Relaxed structures: P2/c MgWO4(11-1) on P63mc CdSe(10-10)

2 cells of MgWO4(11-1) on 3 of CdSe(10-10), with [101] along [0001]; the film is strained by +4.9% and −1.8% in the plane and −0.8% along its normal. The learned potential PET-MAD placed the film on the substrate, for up to three pairs of terminations. DFT then relaxed up to 6 Å on each side of the interface, with the rest of the substrate held and the rest of the film rigid, and the same atoms of each slab alone.

The interface (36 Cd, 28 Mg, 112 O, 36 Se and 28 W atoms), relaxed in r2SCAN+rVV10:
240
Lattice="0 7.0487 0 -12.9854 0 0 0 0 56" pbc="T T F"
Se -10.822 4.154 7.235
Se -6.494 4.154 7.235
Se -2.165 4.154 7.235
Cd -10.818 6.536 8.072
Cd -6.49 6.536 8.072
Cd -2.161 6.536 8.072
Cd -8.657 3.524 8.583
Cd -4.328 3.524 8.583
Cd 0 3.524 8.583
Se -8.656 0.805 8.703
Se -4.327 0.805 8.703
Se 0.001 0.805 8.703
Se -8.658 4.354 11.137
Se -4.329 4.354 11.137
Se -0.001 4.354 11.137
Cd -8.656 7.003 11.222
Cd -4.328 7.003 11.222
Cd 0.001 7.003 11.222
Se -10.821 0.87 12.414
Se -6.493 0.87 12.414
Se -2.164 0.87 12.414
Cd -10.821 3.523 12.414
Cd -6.493 3.523 12.414
Cd -2.164 3.523 12.414
Se -10.821 4.394 14.914
Se -6.493 4.394 14.914
Se -2.164 4.394 14.914
Cd -10.821 7.047 14.914
Cd -6.493 7.047 14.914
Cd -2.164 7.047 14.914
Se -8.657 0.87 16.163
Se -4.329 0.87 16.163
Se 0 0.87 16.163
Cd -8.657 3.523 16.163
Cd -4.329 3.523 16.163
Cd 0 3.523 16.163
Se -8.657 4.394 18.662
Se -4.329 4.394 18.662
Se 0 4.394 18.662
Cd -8.657 7.047 18.662
Cd -4.329 7.047 18.662
Cd 0 7.047 18.662
Se -10.821 0.87 19.912
Se -6.493 0.87 19.912
Se -2.164 0.87 19.912
Cd -10.821 3.523 19.912
Cd -6.493 3.523 19.912
Cd -2.164 3.523 19.912
Se -10.821 4.394 22.411
Se -6.493 4.394 22.411
Se -2.164 4.394 22.411
Cd -10.821 7.047 22.411
Cd -6.493 7.047 22.411
Cd -2.164 7.047 22.411
Cd -4.333 3.489 23.546
Se -4.348 0.88 23.621
Se -12.977 0.819 23.699
Se -8.649 0.853 23.712
Cd -8.644 3.527 23.686
Cd -0.015 3.486 23.657
Se -4.167 4.583 25.902
Cd -4.436 0.187 26.167
Se -0.036 4.219 26.227
Se -8.635 4.346 26.243
Cd -0.042 6.906 26.208
Cd -8.419 7.032 26.224
Cd -10.834 2.998 26.884
Cd -6.225 3.583 27.094
Cd -2.306 3.178 27.228
Se -10.731 0.473 27.403
Se -2.227 0.597 27.417
Se -6.491 1.053 27.648
O -4.264 3.21 28.663
O -12.51 1.855 29.33
O -5.995 4.891 29.268
O -12.615 6.185 29.377
O -1.58 3.632 29.66
O -8.059 6.627 29.706
Mg -8.129 1.541 30.118
O -8.427 3.842 30.149
W -11.356 0.159 30.169
O -10.081 1.6 30.231
W -4.447 3.995 30.223
Mg -1.376 5.726 30.162
O -3.422 5.491 30.292
O -1.853 0.794 30.39
W -0.804 2.266 30.515
W -7.365 5.247 30.542
Mg -3.853 0.457 30.711
Mg -10.393 3.566 30.733
O -10.427 5.841 30.906
O -3.882 2.506 31.134
O -5.771 0.023 31.256
O -12.307 3.545 31.314
O -5.884 4.173 31.519
O -12.369 0.728 31.573
O -7.723 1.638 32.097
O -1.188 5.355 32.161
O -7.789 5.839 32.275
O -1.296 2.631 32.371
O -3.222 0.098 32.632
O -9.677 3.482 32.605
W -6.307 0.409 32.982
Mg -9.668 5.607 33.002
Mg -3.152 2.222 33.056
W -12.846 3.927 33.107
O -10.087 0.699 33.204
O -3.6 4.341 33.171
O -5.26 1.807 33.335
O -11.723 5.33 33.31
Mg -12.137 0.395 33.526
W -8.989 2.07 33.518
Mg -5.669 3.977 33.507
W -2.503 5.732 33.468
O -5.629 6.074 33.925
O -12.086 2.548 33.967
O -1.027 0.098 34.212
O -7.519 3.582 34.221
O -7.642 0.817 34.379
O -1.151 4.383 34.415
O -2.921 1.867 35.034
O -9.414 5.391 35.034
O -9.531 2.601 35.232
O -3.039 6.126 35.232
O -11.418 0.14 35.466
O -4.926 3.665 35.466
W -1.558 0.555 35.948
Mg -11.398 2.27 35.932
W -8.051 4.079 35.948
Mg -4.905 5.794 35.932
O -5.339 0.886 36.096
O -11.832 4.41 36.096
O -0.456 1.943 36.226
O -6.949 5.467 36.226
Mg -7.384 0.559 36.391
W -4.239 2.274 36.376
Mg -0.891 4.084 36.391
W -10.732 5.799 36.376
O -7.364 2.688 36.855
O -0.872 6.212 36.855
O -9.252 0.228 37.091
O -2.76 3.752 37.091
O -2.877 0.964 37.289
O -9.37 4.488 37.289
O -11.133 2.003 37.92
O -4.64 5.527 37.92
O -4.758 2.738 38.118
O -11.251 6.262 38.118
O -6.645 0.277 38.353
O -0.152 3.801 38.353
W -9.77 0.691 38.834
Mg -6.624 2.406 38.818
W -3.277 4.215 38.834
Mg -0.132 5.931 38.818
O -0.566 1.022 38.982
O -7.058 4.546 38.982
O -8.668 2.079 39.112
O -2.175 5.603 39.112
Mg -2.61 0.696 39.278
W -12.451 2.41 39.262
Mg -9.103 4.22 39.278
W -5.958 5.935 39.262
O -2.591 2.824 39.741
O -9.083 6.348 39.741
O -4.479 0.364 39.977
O -10.972 3.888 39.977
O -11.089 1.1 40.175
O -4.596 4.624 40.175
O -6.359 2.139 40.806
O -12.852 5.663 40.806
O -12.97 2.874 41.005
O -6.477 6.398 41.005
O -1.871 0.413 41.239
O -8.364 3.937 41.239
W -4.996 0.827 41.72
Mg -1.851 2.542 41.704
W -11.489 4.351 41.72
Mg -8.344 6.067 41.704
O -8.778 1.158 41.868
O -2.285 4.682 41.868
O -3.895 2.215 41.998
O -10.387 5.74 41.998
W -7.677 2.547 42.148
W -1.185 6.071 42.148
Mg -10.822 0.832 42.164
Mg -4.33 4.356 42.164
O -10.803 2.96 42.627
O -4.31 6.484 42.627
O -12.691 0.5 42.863
O -6.198 4.024 42.863
O -6.316 1.236 43.061
O -12.808 4.76 43.061
O -1.593 2.27 43.71
O -8.085 5.794 43.71
O -8.202 3.022 43.875
O -1.71 6.546 43.875
O -10.11 0.558 44.143
O -3.617 4.083 44.143
Mg -10.083 2.693 44.498
Mg -3.591 6.218 44.498
W -0.247 0.987 44.605
W -6.74 4.511 44.605
O -4.002 1.318 44.773
O -10.495 4.843 44.773
O -12.128 2.36 44.908
O -5.636 5.884 44.908
Mg -6.093 0.98 45.085
W -2.906 2.711 45.069
Mg -12.585 4.504 45.085
W -9.399 6.236 45.069
O -6.051 3.108 45.513
O -12.543 6.632 45.513
O -7.933 0.575 45.821
O -1.441 4.099 45.821
O -1.544 1.35 45.973
O -8.037 4.874 45.973
O -9.789 2.44 46.423
O -3.296 5.965 46.423
O -3.446 3.093 46.82
O -9.939 6.617 46.82
O -5.396 0.725 47.062
O -11.889 4.249 47.062
Mg -5.371 2.934 47.408
Mg -11.864 6.458 47.408
W -8.342 0.975 47.66
W -10.906 2.881 47.749
W -1.85 4.5 47.66
W -4.413 6.406 47.749
Mg -1.386 1.085 47.989
O -12.155 1.477 47.958
O -7.314 2.487 47.971
Mg -7.878 4.61 47.989
O -5.662 5.001 47.958
O -0.821 6.011 47.971
O -1.239 3.088 48.495
O -7.732 6.612 48.495
O -3.361 0.416 48.746
O -9.719 1.374 48.728
O -9.854 3.94 48.746
O -3.226 4.898 48.728

The strained slab of P2/c MgWO4(11-1) alone (28 Mg, 112 O and 28 W atoms), relaxed in r2SCAN+rVV10:
168
Lattice="0 7.0487 0 -12.9854 0 0 0 0 33.6" pbc="T T F"
O -4.577 3.142 6.771
O -5.952 5.164 7.423
O -12.482 6.224 7.425
O -12.5 1.764 7.468
O -1.516 3.655 7.712
O -7.973 6.831 7.78
O -10.133 1.567 8.236
O -8.421 3.932 8.194
Mg -1.357 5.694 8.219
O -1.899 0.777 8.271
Mg -8.193 1.686 8.325
W -4.498 3.986 8.26
O -3.4 5.467 8.286
W -11.403 0.179 8.432
W -0.858 2.264 8.543
W -7.341 5.374 8.583
Mg -3.834 0.434 8.812
Mg -10.403 3.66 8.781
O -10.411 5.85 9.086
O -3.856 2.53 9.21
O -5.748 0.067 9.376
O -12.308 3.525 9.388
O -5.944 4.147 9.569
O -12.463 0.632 9.783
O -7.722 1.682 10.224
O -1.196 5.336 10.239
O -1.316 2.594 10.405
O -7.777 5.918 10.357
O -3.191 0.101 10.71
O -9.686 3.468 10.664
W -6.313 0.415 11.093
Mg -3.174 2.239 11.134
Mg -9.642 5.601 11.099
W -12.86 3.91 11.171
O -10.104 0.709 11.286
O -3.621 4.359 11.267
O -5.268 1.819 11.447
O -11.732 5.296 11.419
W -9.006 2.081 11.623
Mg -5.695 3.98 11.563
W -2.505 5.728 11.567
Mg -12.144 0.38 11.7
O -5.633 6.08 12.028
O -12.114 2.536 12.057
O -1.036 0.089 12.32
O -7.545 3.607 12.315
O -7.663 0.831 12.484
O -1.169 4.363 12.492
O -2.937 1.879 13.133
O -9.43 5.403 13.133
O -9.548 2.614 13.331
O -3.055 6.138 13.331
O -11.434 0.153 13.565
O -4.942 3.677 13.565
W -1.574 0.567 14.047
Mg -11.414 2.282 14.03
W -8.067 4.091 14.047
Mg -4.921 5.807 14.03
O -5.355 0.898 14.194
O -11.848 4.422 14.194
O -0.472 1.955 14.324
O -6.965 5.479 14.324
Mg -7.4 0.572 14.49
W -4.255 2.287 14.474
Mg -0.907 4.096 14.49
W -10.748 5.811 14.474
O -7.38 2.7 14.953
O -0.888 6.224 14.953
O -9.269 0.24 15.189
O -2.776 3.764 15.189
O -2.893 0.976 15.387
O -9.386 4.5 15.387
O -11.149 2.015 16.019
O -4.656 5.539 16.019
O -4.774 2.75 16.217
O -11.267 6.274 16.217
O -6.661 0.289 16.451
O -0.168 3.813 16.451
W -9.786 0.703 16.933
Mg -6.64 2.418 16.917
W -3.293 4.228 16.933
Mg -0.148 5.943 16.917
O -0.582 1.034 17.081
O -7.074 4.558 17.081
O -8.684 2.091 17.21
O -2.192 5.616 17.21
Mg -2.627 0.708 17.376
W -12.467 2.423 17.36
Mg -9.119 4.232 17.376
W -5.974 5.947 17.36
O -2.607 2.836 17.839
O -9.099 6.36 17.839
O -4.495 0.376 18.075
O -10.988 3.901 18.075
O -11.105 1.112 18.273
O -4.613 4.636 18.273
O -6.375 2.151 18.905
O -12.868 5.676 18.905
O -0.001 2.886 19.103
O -6.493 6.411 19.103
O -1.887 0.425 19.337
O -8.38 3.949 19.337
W -5.013 0.839 19.819
Mg -1.867 2.555 19.803
W -11.505 4.364 19.819
Mg -8.36 6.079 19.803
O -8.794 1.17 19.967
O -2.301 4.694 19.967
O -3.911 2.228 20.097
O -10.403 5.752 20.097
W -7.693 2.559 20.246
W -1.201 6.083 20.246
Mg -10.838 0.844 20.262
Mg -4.346 4.369 20.262
O -10.819 2.972 20.726
O -4.326 6.497 20.726
O -12.707 0.512 20.962
O -6.214 4.037 20.962
O -6.332 1.248 21.16
O -12.825 4.773 21.16
O -1.609 2.282 21.809
O -8.101 5.806 21.809
O -8.219 3.034 21.973
O -1.726 6.559 21.973
O -10.126 0.57 22.242
O -3.633 4.095 22.242
Mg -10.099 2.705 22.596
Mg -3.607 6.23 22.596
W -0.263 0.999 22.704
W -6.756 4.524 22.704
O -4.018 1.33 22.872
O -10.511 4.855 22.872
O -12.144 2.372 23.006
O -5.652 5.896 23.006
Mg -6.109 0.992 23.184
W -2.922 2.724 23.168
Mg -12.601 4.516 23.184
W -9.415 6.248 23.168
O -6.067 3.12 23.611
O -12.559 6.644 23.611
O -7.949 0.587 23.919
O -1.457 4.112 23.919
O -1.56 1.362 24.072
O -8.053 4.886 24.072
O -9.805 2.453 24.521
O -3.312 5.977 24.521
O -3.462 3.105 24.919
O -9.955 6.63 24.919
O -5.412 0.737 25.161
O -11.905 4.261 25.161
Mg -5.387 2.946 25.506
Mg -11.88 6.471 25.506
W -8.358 0.988 25.759
W -10.922 2.893 25.848
W -1.866 4.512 25.759
W -4.429 6.418 25.848
Mg -1.402 1.098 26.088
O -12.171 1.489 26.057
O -7.33 2.499 26.07
Mg -7.894 4.622 26.088
O -5.678 5.014 26.057
O -0.837 6.024 26.07
O -1.255 3.1 26.594
O -7.748 6.625 26.594
O -3.377 0.428 26.845
O -9.735 1.386 26.827
O -9.87 3.953 26.845
O -3.242 4.911 26.827
